Relaxed crystal structures

CoWCl5 (C2/m), relaxed in r2SCAN+U:
{"group": "C2/m", "cell": {"a": 6.293, "b": 17.995, "c": 6.377, "beta": 108.83}, "sites": [["W", "4g", 0, 0.0983, 0], ["Co", "4g", 0, 0.3047, 0], ["Cl", "4i", 0.2276, 0, 0.2384], ["Cl", "8j", 0.2365, 0.2003, 0.222], ["Cl", "8j", 0.2469, 0.3947, 0.2235]]}

CoWCl5 (Cmme), relaxed in r2SCAN+U:
{"group": "Cmme", "cell": {"a": 20.306, "b": 6.185, "c": 6.405}, "sites": [["W", "4c", 0, 0, 0], ["Co", "4b", 0.25, 0, 0.5], ["Cl", "4g", 0, 0.25, 0.3006], ["Cl", "8n", 0.0818, 0.25, 0.8465], ["Cl", "8n", 0.192, 0.25, 0.3098]]}

Co2WCl7 (Pm), relaxed in r2SCAN+U:
{"group": "Pm", "cell": {"a": 12.712, "b": 7.154, "c": 6.208, "beta": 85.35}, "sites": [["W", "1a", 0.5, 0, 0.1667], ["W", "1a", 0.5, 0, 0.6667], ["Co", "1a", 0.0001, 0, -0.0195], ["Co", "1b", -0.0003, 0.5, -0.0198], ["Co", "2c", -0.0007, 0.2504, 0.4806], ["Cl", "1a", 0.104, 0, 0.2975], ["Cl", "1b", 0.1044, 0.5, 0.2965], ["Cl", "2c", 0.1042, 0.2504, 0.7958], ["Cl", "1a", 0.895, 0, 0.6657], ["Cl", "1b", 0.8944, 0.5, 0.6644], ["Cl", "2c", 0.8953, 0.2502, 0.1641], ["Cl", "1a", 0.3485, 0, 0.9418], ["Cl", "2c", 0.5768, 0.2323, 0.9039], ["Cl", "1a", 0.6515, 0, 0.3915], ["Cl", "2c", 0.4232, 0.2323, 0.4294]]}
